Relaxed point defects in TiSi8N16Ge3 (Pm)

Each is one defect in a periodic cell, named by the atoms that it adds and removes. Nearby atoms may have rearranged, and its site needn't be the most stable one. Unless it was free, the lattice is the bulk crystal's, which may come from another functional.

Si in place of one N atom (Ge12N63Si33Ti4, charge +2, atomic moments summing to 0.9 μB), loosely relaxed in r2SCAN:
112
Lattice="3.9092 5.9334 -6.6983 3.9092 -5.9334 -6.6983 -11.77 0 -6.7018" pbc="T T T"
Si -3.615 0.044 -17.411
N -3.629 0.108 -15.706
N -3.898 -2.805 -15.593
N -0.895 0.05 -15.387
N -6.734 -1.222 -15.249
Ti -5.868 -3.019 -15.08
Si 2.321 0.019 -14.999
Ti -5.672 2.702 -14.961
Ti -4.661 -1.012 -14.641
Si 5.318 -0.015 -14.626
Si -2.354 0.134 -14.556
Si -2.523 -2.928 -14.541
Si -2.532 3.02 -14.535
Si -6.869 0.323 -14.318
N -2.637 -1.383 -13.632
N -2.495 1.553 -13.589
N 2.485 0.011 -13.264
N -5.434 -2.876 -13.144
N -5.418 2.952 -13.084
N -5.527 0.004 -13.034
Si 2.557 1.507 -12.438
Si 2.514 -1.463 -12.299
Si -5.37 -4.405 -12.231
Si -5.37 4.463 -12.193
Si -5.434 -1.485 -12.073
Si -5.376 1.517 -12.111
Si -2.355 -4.403 -11.902
Si -2.375 -1.424 -11.87
Si -2.345 1.537 -11.87
Ge 5.597 1.472 -11.856
Si -2.341 4.493 -11.893
Ge 5.583 -1.47 -11.823
N -1.545 -2.904 -11.483
N -1.508 0.054 -11.467
N 1.071 -1.449 -11.36
N -1.511 2.999 -11.434
N 6.532 0.007 -11.318
N 3.832 1.482 -11.273
N -6.782 -4.389 -11.212
N -3.948 -4.394 -11.239
N -3.962 -1.428 -11.187
N 3.847 -1.442 -11.179
N -3.932 1.499 -11.183
N -6.785 4.457 -11.18
N -3.935 4.461 -11.22
N -6.827 -1.473 -11.09
N -6.791 1.522 -11.093
N 1.299 1.509 -11.104
Ge 0.183 -2.936 -10.784
Ge 0.187 -0.002 -10.717
Ge 0.187 3.024 -10.711
Si -7.593 -2.961 -10.611
Si -7.596 0.03 -10.614
Si -7.579 3.01 -10.616
Si 2.809 1.488 -9.934
Si 3.552 -1.439 -9.484
Ge -4.074 -4.382 -9.403
Ge -4.081 4.474 -9.389
Ge -4.124 -1.439 -9.338
Ge -4.121 1.52 -9.338
N 2.643 0.009 -9.077
N 2.82 -2.97 -8.995
N 2.683 2.937 -9.04
N 0.007 -5.927 -8.927
N -7.785 -2.968 -8.909
N 0.035 -2.924 -8.939
N -0.022 0.032 -8.893
N -7.763 0.058 -8.925
N -0.004 2.97 -8.89
N -2.343 -4.405 -8.752
N -4.996 -2.933 -8.786
N -4.996 3.022 -8.77
N -2.38 -1.45 -8.724
N -4.983 0.042 -8.738
N -2.398 1.516 -8.68
N -2.363 4.459 -8.728
Si -1.563 -2.924 -8.303
Ti -9.571 -0.145 -8.289
Si -1.614 0.03 -8.242
Si -1.594 2.991 -8.241
Si 1.438 -2.963 -7.932
Si 1.366 -0.003 -7.869
Si 1.384 2.967 -7.875
Si -6.449 0.044 -7.834
N 1.468 -4.452 -7.007
N 1.499 -1.491 -6.98
N 1.468 1.485 -6.959
N 1.485 4.445 -6.973
N -6.451 -1.44 -6.913
N -6.462 1.538 -6.923
N -1.426 -2.933 -6.569
N -1.403 0.019 -6.527
N -1.39 2.995 -6.521
N -9.343 0.015 -6.389
Si -1.416 -1.458 -5.609
Si -1.417 1.506 -5.613
Ge 1.649 -1.495 -5.117
Ge 1.64 1.478 -5.103
N -2.86 -1.461 -4.674
N -5.457 0.048 -4.749
N -2.85 1.512 -4.663
N 2.572 -0.007 -4.577
N 2.547 -2.986 -4.528
N -0.093 -1.503 -4.503
N -0.104 1.486 -4.514
N 2.522 2.972 -4.458
Ge -3.726 0.031 -4.069
Si -0.348 -1.541 -2.794
Si -0.386 1.422 -2.825
N -1.177 -0.056 -2.334
N 1.173 1.289 -2.151
N 1.197 -1.702 -2.069

Si in place of one N atom (Ge12N63Si33Ti4, charge +4, atomic moments summing to 0.8 μB), loosely relaxed in r2SCAN:
112
Lattice="3.9092 5.9334 -6.6983 3.9092 -5.9334 -6.6983 -11.77 0 -6.7018" pbc="T T T"
Si -3.619 0.05 -17.453
N -3.61 0.14 -15.712
N -3.906 -2.779 -15.587
N 3.915 0.003 -15.608
N -0.89 0.048 -15.433
N -6.683 -1.275 -15.281
Ti -5.847 -3.084 -15.094
Si 2.316 0.019 -14.991
Ti -5.673 2.735 -15.021
Ti -4.582 -0.962 -14.7
Si 5.309 -0.018 -14.604
Si -2.497 -2.927 -14.545
Si -2.289 0.151 -14.543
Si -6.823 0.276 -14.453
Si -2.51 3.031 -14.541
N -2.655 -1.364 -13.65
N -2.482 1.561 -13.598
N 2.466 0.011 -13.254
N -5.457 -2.894 -13.181
N -5.59 -0.003 -13.098
N -5.448 2.949 -13.136
Si 2.548 1.504 -12.424
Si 2.495 -1.463 -12.298
Si -5.364 -4.419 -12.239
Si -5.37 4.454 -12.212
Si -5.449 -1.503 -12.096
Si -5.385 1.523 -12.141
Si -2.343 -4.4 -11.909
Si -2.376 -1.419 -11.867
Si -2.34 1.544 -11.871
Si -2.329 4.496 -11.903
Ge 5.567 -1.472 -11.808
Ge 5.58 1.47 -11.843
N -1.541 -2.895 -11.495
N -1.507 0.055 -11.475
N -1.507 3.001 -11.434
N -3.945 -4.39 -11.26
N 1.087 -1.447 -11.309
N 6.51 0.005 -11.277
N 3.826 1.474 -11.253
N -6.787 -4.387 -11.233
N -3.978 -1.424 -11.219
N 3.833 -1.441 -11.177
N -3.944 1.494 -11.217
N -6.793 4.459 -11.194
N -3.936 4.451 -11.249
N -6.842 -1.472 -11.116
N -6.813 1.525 -11.133
N 1.309 1.5 -11.064
Ge 0.181 -2.936 -10.764
Ge 0.18 -0.003 -10.702
Ge 0.186 3.023 -10.689
Si -7.598 -2.961 -10.622
Si -7.602 0.031 -10.623
Si -7.588 3.014 -10.63
Si 2.806 1.494 -9.913
Si 3.542 -1.468 -9.497
Ge -4.058 -4.375 -9.421
Ge -4.119 -1.436 -9.354
Ge -4.113 1.518 -9.36
Ge -4.064 4.468 -9.415
N 2.822 -2.97 -8.964
N 2.744 0.026 -8.964
N 2.701 2.933 -9.003
N -7.783 -2.959 -8.909
N 0.031 -2.922 -8.92
N -0.002 0.03 -8.873
N -7.757 0.084 -8.926
N 0 2.964 -8.868
N -2.342 -4.404 -8.755
N -5.002 -2.932 -8.823
N -4.991 0.045 -8.78
N -5.004 3.023 -8.807
N -2.379 -1.447 -8.734
N -2.395 1.513 -8.694
N -2.363 4.456 -8.73
Si -1.568 -2.924 -8.29
Ti -9.544 -0.153 -8.306
Si -1.608 0.03 -8.235
Si -1.596 2.988 -8.233
Si 1.425 -2.965 -7.908
Si 1.384 2.968 -7.851
Si 1.367 -0.006 -7.829
Si -6.426 0.052 -7.839
N 1.468 -4.454 -6.986
N 1.512 -1.497 -6.952
N -6.44 -1.433 -6.926
N -6.453 1.546 -6.934
N 1.494 1.487 -6.929
N 1.49 4.444 -6.949
N -1.44 -2.935 -6.555
N -1.409 0.018 -6.518
N -1.405 2.992 -6.511
N -9.346 0.007 -6.414
Si -1.432 -1.459 -5.6
Si -1.434 1.504 -5.603
Ge 1.63 -1.502 -5.09
Ge 1.617 1.475 -5.076
N -5.455 0.052 -4.753
N -2.859 -1.462 -4.645
N 2.557 -0.009 -4.552
N -2.848 1.512 -4.628
N 2.517 -2.996 -4.465
N -0.108 -1.505 -4.488
N -0.119 1.483 -4.493
N 2.484 2.971 -4.382
Ge -3.731 0.03 -4.051
Si -0.368 -1.54 -2.787
Si -0.419 1.422 -2.814
N -1.169 -0.058 -2.299
N 1.213 -1.683 -2.086
N 1.162 1.311 -2.118

Si in place of one N atom (Ge12N63Si33Ti4, charge +6, atomic moments summing to 0.7 μB), loosely relaxed in r2SCAN:
112
Lattice="3.9092 5.9334 -6.6983 3.9092 -5.9334 -6.6983 -11.77 0 -6.7018" pbc="T T T"
Si -3.622 0.002 -17.353
N -3.807 -0.024 -15.64
N 3.895 -0.021 -15.582
N -1.066 -0.007 -15.534
Ti -5.603 0.029 -15.157
Ti -5.599 2.936 -15.159
Si 2.292 -0.014 -14.967
Ti -5.624 -2.931 -14.922
Si 5.271 -0.011 -14.574
Si -2.476 -2.973 -14.531
Si -2.454 -0.006 -14.537
Si -2.452 2.977 -14.536
N -2.49 -1.489 -13.631
N -2.519 1.485 -13.632
N -5.469 -0.007 -13.225
N 2.471 -0.02 -13.231
N -5.469 2.971 -13.226
N -5.43 -2.978 -13.075
Si 2.551 1.482 -12.416
Si 2.474 -1.501 -12.301
Si -5.257 1.482 -12.348
Si -5.335 -1.469 -12.222
Si -5.335 4.434 -12.222
Si -5.34 -4.451 -12.143
Si -2.326 -4.449 -11.881
Si -2.307 -1.481 -11.902
Si -2.307 1.484 -11.906
Si -2.307 4.449 -11.902
Ge 5.54 -1.482 -11.83
Ge 5.593 1.482 -11.821
N -1.473 0.019 -11.457
N -6.924 1.483 -11.461
N -1.473 2.95 -11.458
N -1.529 -2.961 -11.433
N 1.102 -1.483 -11.268
N -3.916 -1.437 -11.265
N -3.932 1.482 -11.278
N 3.85 1.482 -11.26
N -3.916 4.401 -11.266
N -6.795 -4.45 -11.174
N -3.919 -4.451 -11.214
N -6.767 -1.493 -11.205
N 3.831 -1.53 -11.201
N -6.767 4.458 -11.204
N 6.445 -0.014 -11.126
N 1.341 1.483 -11.039
Si -7.53 -2.969 -10.654
Ge 0.174 -2.964 -10.722
Ge 0.203 -0.02 -10.686
Ge 0.204 2.988 -10.687
Si -7.447 -0.067 -10.578
Si -7.448 3.033 -10.577
Si 2.851 1.483 -9.914
Si 3.553 -1.497 -9.509
Ge -4.09 -4.45 -9.38
Ge -4.105 -1.475 -9.423
Ge -4.106 1.484 -9.427
Ge -4.105 4.441 -9.424
N -5.078 0.011 -8.965
N 2.806 0.007 -9.009
N -5.078 2.957 -8.963
N 2.804 2.959 -9.011
N -7.713 -2.933 -8.941
N -0.014 -2.943 -8.882
N 2.741 -2.931 -8.921
N 5.175 -1.504 -8.888
N -7.762 0.036 -8.934
N -7.762 2.935 -8.933
N -4.973 -2.959 -8.833
N 0.036 0.043 -8.836
N 0.034 2.927 -8.837
N -2.388 -4.45 -8.688
N -2.397 -1.458 -8.709
N -2.402 1.483 -8.705
N -2.397 4.425 -8.709
Si -1.618 -2.953 -8.268
Ti -9.533 -0.038 -8.224
Si -1.599 0.008 -8.234
Si -1.6 2.958 -8.235
Si 1.362 -2.956 -7.876
Si 1.461 -0.032 -7.887
Si 1.46 2.999 -7.889
Si -6.385 0.01 -7.833
N 1.474 -4.45 -6.957
N 1.861 1.484 -6.96
N -6.398 -1.473 -6.933
N 1.527 -1.479 -6.949
N -6.397 1.485 -6.921
N 1.526 4.445 -6.95
N -1.439 -2.948 -6.533
N -1.404 0.012 -6.511
N -1.405 2.954 -6.511
N -9.34 0.009 -6.376
Si 3.178 1.482 -5.823
Si -1.435 -1.467 -5.603
Si -1.478 1.483 -5.606
Ge 1.63 -1.487 -5.131
N -5.439 -0.004 -4.734
N 2.688 0.115 -4.728
N 2.689 2.85 -4.728
N -2.807 -1.483 -4.571
N -2.841 1.484 -4.572
N -0.079 -1.439 -4.503
N 2.534 -2.955 -4.423
N -0.233 1.483 -4.398
Ge 1.493 1.484 -4.09
Ge -3.735 -0.002 -4.025
Si -0.356 -1.472 -2.81
Si -0.571 1.482 -2.702
N 1.221 1.482 -2.26
N 1.266 -1.466 -2.19
N -1.169 -0.038 -2.222

Si in place of one N atom (Ge12N63Si33Ti4, charge -2, atomic moments summing to 0.8 μB), loosely relaxed in r2SCAN:
112
Lattice="3.9092 5.9334 -6.6983 3.9092 -5.9334 -6.6983 -11.77 0 -6.7018" pbc="T T T"
Si -3.641 0.001 -17.32
N -3.773 -0.001 -15.642
N -3.881 2.94 -15.612
N -1.028 0.009 -15.372
Ti -5.665 -2.942 -14.972
Si 2.318 0.015 -14.946
Ti -5.786 2.766 -14.884
Ti -5.562 -0.051 -14.805
Si 5.32 0.016 -14.638
Si -2.552 -2.959 -14.514
Si -2.523 0.004 -14.507
Si -2.592 2.96 -14.513
Si -7.442 1.22 -14.02
N -2.538 -1.487 -13.57
N -2.54 1.483 -13.565
N 2.532 0.018 -13.225
N -5.416 -2.967 -13.043
N -5.279 2.985 -13.006
N -5.22 -0.045 -12.925
Si 2.507 -1.471 -12.313
Si 2.524 1.495 -12.288
Si -5.387 -4.455 -12.168
Si -5.346 4.456 -12.154
Si -5.344 -1.52 -12.096
Si -5.314 1.492 -12.14
Si -2.374 -4.448 -11.86
Ge 5.591 1.485 -11.851
Si -2.361 4.454 -11.86
Si -2.363 -1.487 -11.846
Ge 5.581 -1.48 -11.844
Si -2.353 1.49 -11.847
N -1.545 -2.974 -11.418
N 1.048 -1.479 -11.392
N -1.55 -0.002 -11.412
N 1.044 1.492 -11.399
N -1.542 2.977 -11.42
N 6.525 0.002 -11.326
N -3.957 -4.461 -11.176
N 3.833 -1.474 -11.229
N 3.861 1.501 -11.188
N -3.932 4.485 -11.152
N -6.783 -4.447 -11.138
N -6.775 -1.492 -11.105
N -3.92 -1.543 -11.114
N -6.75 1.478 -11.122
N -3.911 1.504 -11.124
N -6.765 4.449 -11.141
Ge 0.189 -2.962 -10.764
Ge 0.19 0.006 -10.764
Ge 0.197 2.981 -10.76
Si -7.577 -2.974 -10.592
Si -7.558 -0.003 -10.627
Si -7.552 2.97 -10.641
Si 3.555 -1.457 -9.522
Si 3.545 1.547 -9.467
Ge -4.132 -4.439 -9.337
Ge -4.129 -1.49 -9.294
Ge -4.131 1.487 -9.315
Ge -4.124 4.461 -9.328
N 2.638 0.001 -9.153
N 2.573 3.03 -9.193
N 2.738 -2.957 -9.054
N -0.008 -5.921 -8.926
N 0.002 -2.953 -8.921
N -7.757 0.005 -8.931
N -0.033 0.004 -8.932
N -7.749 2.967 -8.943
N -0.05 2.983 -8.931
N 5.105 -1.499 -8.847
N -2.387 -4.433 -8.683
N -4.999 -2.969 -8.703
N -4.983 0.003 -8.699
N -4.98 2.977 -8.707
N -2.396 4.464 -8.661
N -2.393 -1.478 -8.644
N -2.406 1.49 -8.65
Ti -9.592 -0.094 -8.295
Si -1.58 -2.958 -8.242
Si -1.6 0.012 -8.24
Si -1.612 2.976 -8.242
Si 1.386 0.009 -7.955
Si 1.366 2.993 -7.959
Si 1.422 -2.951 -7.938
Si -6.469 0.001 -7.812
N 1.484 -4.437 -7.011
N 1.48 -1.466 -7.009
N 1.368 1.501 -7.027
N 1.477 4.464 -7.013
N -6.466 -1.479 -6.881
N -6.47 1.489 -6.885
N -1.372 -2.961 -6.522
N -1.386 0.015 -6.524
N -1.397 2.978 -6.526
N -9.334 -0.003 -6.374
Si -1.403 -1.47 -5.613
Si -1.385 1.497 -5.602
Ge 1.678 1.487 -5.172
Ge 1.664 -1.477 -5.143
N -2.873 -1.466 -4.714
N -5.458 0.009 -4.727
N -2.841 1.492 -4.672
N 2.6 -2.963 -4.623
N 2.572 0.003 -4.554
N 2.608 2.965 -4.625
N -0.081 -1.455 -4.523
N -0.058 1.503 -4.508
Ge -3.724 0.012 -4.07
Si -0.395 -1.474 -2.823
Si -0.339 1.496 -2.802
N -1.19 0.027 -2.365
N 1.128 -1.561 -2.075
N 1.206 1.448 -2.064

Ge in place of one N atom (Ge13N63Si32Ti4, charge +1), loosely relaxed in r2SCAN:
112
Lattice="3.9092 5.9334 -6.6983 3.9092 -5.9334 -6.6983 -11.77 0 -6.7018" pbc="T T T"
Si -3.66 0.008 -17.284
N -3.863 -2.921 -15.61
N -3.863 0.007 -15.587
N -1.135 0.01 -15.453
Ti -5.638 -2.934 -14.952
Ti -5.632 2.952 -14.958
Ti -5.661 0.011 -14.944
Si 1.949 -0.017 -14.746
Si -2.564 -2.959 -14.509
Si -2.556 0.008 -14.483
Si -2.551 2.967 -14.516
Si 5.718 -0.016 -14.419
N -2.547 -1.482 -13.571
N -2.55 1.496 -13.569
N 2.364 0.004 -13.084
N -5.455 2.965 -13.051
N -5.45 -2.956 -13.046
N -5.432 0.004 -13.04
Si -5.422 -4.448 -12.167
Si 2.497 -1.495 -12.232
Si 2.507 1.503 -12.246
Si -5.429 4.457 -12.171
Si -5.377 -1.479 -12.132
Si -5.384 1.488 -12.137
Si -2.429 -4.435 -11.898
Si -2.436 4.454 -11.898
Si -2.369 -1.482 -11.848
Si -2.376 1.489 -11.848
Ge 5.591 1.5 -11.761
Ge 5.6 -1.496 -11.716
N -1.584 -2.983 -11.401
N -1.552 0.006 -11.416
N -1.598 2.993 -11.384
N 1.053 -1.521 -11.295
N 1.061 1.523 -11.292
N -3.996 -4.449 -11.197
N -3.947 -1.476 -11.157
N 3.842 -1.475 -11.172
N 6.49 0.012 -11.204
N -3.954 1.484 -11.162
N 3.845 1.483 -11.177
N -4.003 4.457 -11.2
N -6.8 -4.449 -11.114
N -6.777 -1.481 -11.11
N -6.78 1.49 -11.11
N -6.802 4.458 -11.109
Ge 0.165 -3.023 -10.781
Ge 0.184 0.001 -10.777
Ge 0.168 3.027 -10.841
Si -7.565 -2.956 -10.619
Si -7.564 0.004 -10.646
Si -7.563 2.963 -10.603
Si 3.547 -1.474 -9.477
Si 3.55 1.486 -9.486
Ge -4.214 -4.432 -9.379
Ge -4.26 4.432 -9.387
Ge -4.102 -1.483 -9.317
Ge -4.119 1.487 -9.327
N 2.75 2.999 -9.064
N 2.761 -2.981 -9.045
N 2.74 0.009 -9.027
N 0.011 -3.192 -8.927
N -7.762 -2.995 -8.923
N -10.482 -1.506 -8.851
N -7.744 0.006 -8.942
N 0.008 0.051 -8.943
N 0 3.382 -8.916
Ge 0.013 5.522 -8.941
N -5.021 -2.94 -8.75
N 5.1 -1.464 -8.766
N -10.48 1.517 -8.839
N 5.096 1.489 -8.758
N -5.065 2.932 -8.784
N -2.344 -1.503 -8.674
N -4.93 0.001 -8.662
N -2.355 1.511 -8.676
N -2.541 -4.432 -8.589
N -2.641 4.403 -8.519
Ti -9.535 0.006 -8.287
Si -1.566 0.006 -8.265
Si -1.588 -3.022 -8.246
Si -1.654 3.025 -8.211
Si 1.441 -3.012 -7.926
Si 1.406 0.008 -7.942
Si 1.492 3.027 -7.886
Si -6.441 0.005 -7.82
N 1.468 -1.496 -7.04
N 1.472 1.513 -7.034
N 1.669 -4.432 -6.921
N -6.512 -1.492 -6.912
N -6.515 1.5 -6.912
N 1.768 4.41 -6.865
N -1.29 0.008 -6.563
N -1.262 -3.02 -6.55
N -1.286 3.007 -6.529
N -9.391 0.004 -6.379
Si -1.328 -1.504 -5.69
Si -1.338 1.494 -5.653
Ge 1.69 -1.482 -5.181
Ge 1.692 1.49 -5.165
N -2.896 -1.541 -5.01
N -5.545 0.01 -4.866
N -2.869 1.512 -4.88
N 2.623 0.002 -4.671
N 2.598 -2.94 -4.569
N -0.053 -1.481 -4.537
Ge -3.743 -0.02 -4.463
N -0.046 1.49 -4.524
N 2.59 2.938 -4.521
Si -0.27 -1.488 -2.839
Si -0.27 1.512 -2.825
N -0.937 0.013 -2.27

Ge in place of one N atom (Ge13N63Si32Ti4, charge +3), loosely relaxed in r2SCAN:
112
Lattice="3.9092 5.9334 -6.6983 3.9092 -5.9334 -6.6983 -11.77 0 -6.7018" pbc="T T T"
Si -3.613 0.051 -17.445
N -3.605 0.176 -15.715
N -3.967 -2.721 -15.582
N -0.896 0.05 -15.386
N -6.71 -1.336 -15.268
Ti -5.87 -3.072 -14.992
Si 2.326 0.016 -15.007
Ti -5.652 2.709 -14.975
Ti -4.749 -0.791 -14.745
Si 5.319 -0.026 -14.632
Si -2.565 -2.894 -14.536
Si -2.324 0.144 -14.522
Si -2.522 3.031 -14.527
Ge -7.107 0.368 -14.221
N -2.692 -1.353 -13.631
N -2.501 1.565 -13.579
N 2.487 0.007 -13.272
N -5.447 -2.902 -13.118
N -5.425 2.939 -13.092
N -5.426 -0.007 -13.016
Si 2.558 1.502 -12.448
Si 2.514 -1.465 -12.31
Si -5.359 -4.43 -12.216
Si -5.366 4.451 -12.193
Si -5.406 -1.493 -12.064
Si -5.35 1.511 -12.096
Si -2.352 -4.395 -11.906
Si -2.375 -1.417 -11.863
Si -2.339 1.548 -11.854
Ge 5.595 1.466 -11.859
Si -2.338 4.5 -11.891
Ge 5.582 -1.483 -11.837
N -1.537 -2.897 -11.501
N -1.503 0.058 -11.477
N 1.079 -1.452 -11.36
N -1.503 3.01 -11.437
N 6.52 -0.004 -11.29
N 3.835 1.473 -11.281
N -6.781 -4.39 -11.219
N -3.944 -4.406 -11.233
N 3.851 -1.451 -11.193
N -3.949 -1.447 -11.165
N -3.92 1.515 -11.158
N -6.781 4.462 -11.17
N -3.936 4.461 -11.221
N -6.817 -1.466 -11.098
N -6.787 1.526 -11.087
N 1.302 1.505 -11.108
Ge 0.188 -2.939 -10.789
Ge 0.19 -0.005 -10.726
Ge 0.195 3.026 -10.715
Si -7.588 -2.954 -10.623
Si -7.594 0.031 -10.618
Si -7.596 3.017 -10.621
Si 2.807 1.473 -9.949
Si 3.559 -1.481 -9.506
Ge -4.065 -4.379 -9.395
Ge -4.085 4.469 -9.387
Ge -4.118 -1.435 -9.318
Ge -4.128 1.531 -9.313
N 2.674 -0.01 -9.073
N 2.809 -2.988 -9.003
N 2.697 2.915 -9.037
N -7.778 -2.959 -8.912
N 0.035 -2.927 -8.944
N -0.017 0.028 -8.902
N -7.768 0.077 -8.922
N 0.001 2.964 -8.895
N -2.337 -4.405 -8.754
N -4.994 -2.933 -8.781
N -5.037 3.033 -8.772
N -2.376 -1.448 -8.719
N -4.986 0.047 -8.729
N -2.398 1.516 -8.674
N -2.365 4.455 -8.732
Si -1.559 -2.924 -8.304
Ti -9.561 -0.164 -8.301
Si -1.607 0.031 -8.242
Si -1.588 2.989 -8.244
Si 1.433 -2.975 -7.934
Si 1.364 -0.02 -7.878
Si 1.387 2.955 -7.878
Si -6.449 0.058 -7.826
N 1.474 -4.464 -7.008
N 1.507 -1.502 -6.983
N 1.479 1.467 -6.968
N 1.491 4.437 -6.981
N -6.462 -1.43 -6.912
N -6.499 1.56 -6.929
N -1.419 -2.935 -6.572
N -1.387 0.017 -6.528
N -1.379 2.992 -6.525
N -9.344 0.001 -6.402
Si -1.411 -1.461 -5.614
Si -1.41 1.503 -5.615
Ge 1.65 -1.503 -5.119
Ge 1.641 1.466 -5.113
N -5.451 0.057 -4.766
N -2.85 -1.46 -4.674
N -2.841 1.511 -4.664
N 2.548 -2.994 -4.52
N -0.089 -1.514 -4.504
N 2.561 -0.015 -4.549
N -0.095 1.479 -4.511
N 2.533 2.961 -4.5
Ge -3.722 0.032 -4.079
Si -0.351 -1.559 -2.801
Si -0.394 1.414 -2.828
N -1.16 -0.07 -2.328
N -3.897 0.001 -2.238
N 1.209 -1.711 -2.077
N 1.17 1.311 -2.118

Ge in place of one N atom (Ge13N63Si32Ti4, charge +5), loosely relaxed in r2SCAN:
112
Lattice="3.9092 5.9334 -6.6983 3.9092 -5.9334 -6.6983 -11.77 0 -6.7018" pbc="T T T"
Si -3.634 0.049 -17.435
N -3.689 0.127 -15.667
N -3.937 -2.761 -15.568
N -0.926 0.049 -15.459
N -6.626 -1.284 -15.366
Ti -5.871 -3.101 -15.083
Si 2.321 0.017 -15.004
Ti -5.662 2.777 -15.018
Ti -4.552 -0.988 -14.602
Si 5.309 -0.022 -14.614
Ge -6.991 0.38 -14.552
Si -2.499 -2.937 -14.536
Si -2.29 0.167 -14.53
Si -2.506 3.039 -14.525
N -2.681 -1.357 -13.643
N -2.501 1.564 -13.587
N 2.471 0.007 -13.268
N -5.474 -2.888 -13.167
N -5.56 -0.007 -13.086
N -5.466 2.952 -13.126
Si 2.559 1.498 -12.444
Si 2.497 -1.467 -12.319
Si -5.371 -4.418 -12.217
Si -5.377 4.457 -12.193
Si -5.459 -1.498 -12.067
Si -5.381 1.52 -12.13
Si -2.345 -4.4 -11.9
Si -2.343 1.546 -11.855
Ge 5.585 1.469 -11.855
Si -2.332 4.498 -11.895
Ge 5.574 -1.473 -11.823
Si -2.382 -1.422 -11.838
N -1.536 -2.894 -11.501
N -1.506 0.053 -11.48
N -1.504 3.001 -11.437
N -3.947 -4.384 -11.253
N 1.1 -1.45 -11.31
N 6.512 0.006 -11.287
N 3.83 1.465 -11.263
N -6.785 -4.391 -11.192
N -3.983 -1.433 -11.198
N 3.835 -1.445 -11.202
N -3.945 1.501 -11.201
N -3.939 4.45 -11.242
N -6.791 4.464 -11.156
N -6.849 -1.469 -11.095
N -6.813 1.529 -11.121
N 1.32 1.492 -11.07
Ge 0.189 -2.941 -10.774
Ge 0.185 -0.007 -10.717
Ge 0.191 3.023 -10.7
Si -7.601 -2.959 -10.609
Si -7.608 0.036 -10.614
Si -7.597 3.017 -10.625
Si 2.8 1.504 -9.937
Si 3.565 -1.5 -9.532
Ge -4.06 -4.37 -9.416
Ge -4.07 4.466 -9.412
Ge -4.115 -1.435 -9.33
Ge -4.112 1.517 -9.343
N 2.837 -2.978 -8.969
N 2.716 2.928 -9.007
N -7.781 -2.957 -8.895
N 0.039 -2.927 -8.93
N 0.016 0.027 -8.886
N 2.798 0.023 -8.935
N -7.77 0.094 -8.917
N 0.006 2.963 -8.88
N -2.344 -4.408 -8.759
N -4.996 -2.931 -8.796
N -10.548 -1.665 -8.791
N -4.993 0.046 -8.763
N -5.011 3.025 -8.795
N -2.366 -1.448 -8.743
N -2.386 1.509 -8.703
N -2.369 4.456 -8.734
Si -1.561 -2.929 -8.299
Ti -9.548 -0.142 -8.28
Si -1.594 0.028 -8.245
Si -1.591 2.986 -8.245
Si 1.43 -2.97 -7.916
Si 1.388 2.966 -7.862
Si 1.366 -0.015 -7.825
Si -6.433 0.053 -7.83
N 1.473 -4.456 -6.996
N 1.526 -1.504 -6.955
N 1.498 4.44 -6.962
N -6.452 -1.428 -6.917
N -6.471 1.547 -6.926
N 1.518 1.483 -6.941
N -1.427 -2.938 -6.565
N -1.389 0.015 -6.53
N -1.399 2.988 -6.524
N -9.364 0.012 -6.392
Si -1.424 -1.463 -5.611
Si -1.428 1.501 -5.617
Ge 1.636 -1.505 -5.093
Ge 1.622 1.475 -5.087
N -5.454 0.053 -4.754
N -2.853 -1.465 -4.659
N 2.57 -0.009 -4.579
N -2.838 1.508 -4.638
N -0.1 -1.51 -4.495
N -0.112 1.481 -4.506
N 2.514 -3.001 -4.45
N 2.488 2.97 -4.397
Ge -3.724 0.028 -4.063
Si -0.366 -1.539 -2.798
Si -0.424 1.41 -2.833
N -1.17 -0.064 -2.311
N -3.901 -0.001 -2.223
N 1.154 1.306 -2.12
